Relaxed crystal structures

Cs2LiF3 (Cmcm), relaxed in r2SCAN:
{"group": "Cmcm", "cell": {"a": 3.798, "b": 21.468, "c": 6.067}, "sites": [["Cs", "4c", 0, 0.2011, 0.25], ["Cs", "4c", 0, 0.4159, 0.25], ["Li", "4c", 0, 0.0464, 0.25], ["F", "4a", 0, 0, 0], ["F", "4c", 0, 0.5898, 0.25], ["F", "4c", 0, 0.8033, 0.25]]}

Cs2LuF5 (I-4m2), relaxed in r2SCAN:
{"group": "I-4m2", "cell": {"a": 4.284, "c": 20.1}, "sites": [["Cs", "4e", 0, 0, 0.342], ["Lu", "2a", 0, 0, 0], ["F", "4e", 0, 0, 0.1041], ["F", "4f", 0, 0.5, -0.0008], ["F", "2c", 0, 0.5, 0.25]]}

Cs2LaF5 (I-4m2), relaxed in r2SCAN:
{"group": "I-4m2", "cell": {"a": 4.679, "c": 18.716}, "sites": [["Cs", "4e", 0, 0, 0.3337], ["La", "2a", 0, 0, 0], ["F", "4e", 0, 0, 0.1207], ["F", "4f", 0, 0.5, -0.007], ["F", "2c", 0, 0.5, 0.25]]}

CsAuF2 (P4/mmm), relaxed in r2SCAN:
{"group": "P4/mmm", "cell": {"a": 3.833, "c": 6.768}, "sites": [["Cs", "1d", 0.5, 0.5, 0.5], ["Au", "1a", 0, 0, 0], ["F", "2g", 0, 0, 0.2931]]}

Cs2HfF6 (Amm2), relaxed in r2SCAN:
{"group": "Amm2", "cell": {"a": 4.106, "b": 12.161, "c": 6.935}, "sites": [["Cs", "4e", 0.5, 0.3303, 0.962], ["Hf", "2a", 0, 0, 0.008], ["F", "2b", 0.5, 0, 0.0186], ["F", "2a", 0, 0, 0.3079], ["F", "4d", 0, 0.1606, 0.106], ["F", "4d", 0, 0.1005, 0.7728]]}

Cs2PtF6 (P-3m1), relaxed in r2SCAN:
{"group": "P-3m1", "cell": {"a": 6.228, "c": 5.011}, "sites": [["Cs", "2d", "1/3", "2/3", 0.7057], ["Pt", "1a", 0, 0, 0], ["F", "6i", 0.1511, 0.8489, 0.2137]]}

Cs2LuF5 (Amm2), relaxed in r2SCAN:
{"group": "Amm2", "cell": {"a": 3.742, "b": 12.015, "c": 7.144}, "sites": [["Cs", "4e", 0.5, 0.3347, 0.049], ["Lu", "2a", 0, 0, 0.015], ["F", "4e", 0.5, 0.1027, 0.9581], ["F", "2a", 0, 0, 0.7138], ["F", "4d", 0, 0.1225, 0.2306]]}

Cs2LuF5 (Imm2), relaxed in r2SCAN:
{"group": "Imm2", "cell": {"a": 3.706, "b": 11.916, "c": 7.173}, "sites": [["Cs", "4d", 0, 0.3329, 0.035], ["Lu", "2a", 0, 0, 0.0093], ["F", "4d", 0.5, 0.1075, 0.9561], ["F", "2a", 0, 0, 0.709], ["F", "4d", 0, 0.1166, 0.2326]]}

Cs2LuF5 (Cm), relaxed in r2SCAN:
{"group": "Cm", "cell": {"a": 14.943, "b": 3.751, "c": 6.841, "beta": 117.27}, "sites": [["Cs", "2a", 0.179, 0.5, 0.618], ["Cs", "2a", 0.3646, 0, 0.321], ["Lu", "2a", 0.0026, 0, -0.0215], ["F", "2a", 0.9267, 0.5, 0.7767], ["F", "2a", 0.0224, 0.5, 0.1807], ["F", "2a", 0.8661, 0, 0.0084], ["F", "2a", 0.0516, 0, 0.7297], ["F", "2a", 0.1559, 0, 0.2213]]}

Cs2LuF5 (Amm2), relaxed in r2SCAN:
{"group": "Amm2", "cell": {"a": 3.721, "b": 7.132, "c": 12.318}, "sites": [["Cs", "2b", 0.5, 0, 0.2875], ["Cs", "2b", 0.5, 0, 0.6401], ["Lu", "2a", 0, 0, -0.011], ["F", "4e", 0.5, 0.1808, 0.9647], ["F", "2a", 0, 0, 0.8188], ["F", "4d", 0, 0.1821, 0.1283]]}

Cs2LuF5 (Amm2), relaxed in PBE0:
{"group": "Amm2", "cell": {"a": 3.772, "b": 12.082, "c": 7.195}, "sites": [["Cs", "4e", 0.5, 0.3353, 0.049], ["Lu", "2a", 0, 0, 0.0165], ["F", "4e", 0.5, 0.1026, 0.9604], ["F", "2a", 0, 0, 0.7162], ["F", "4d", 0, 0.1212, 0.2326]]}
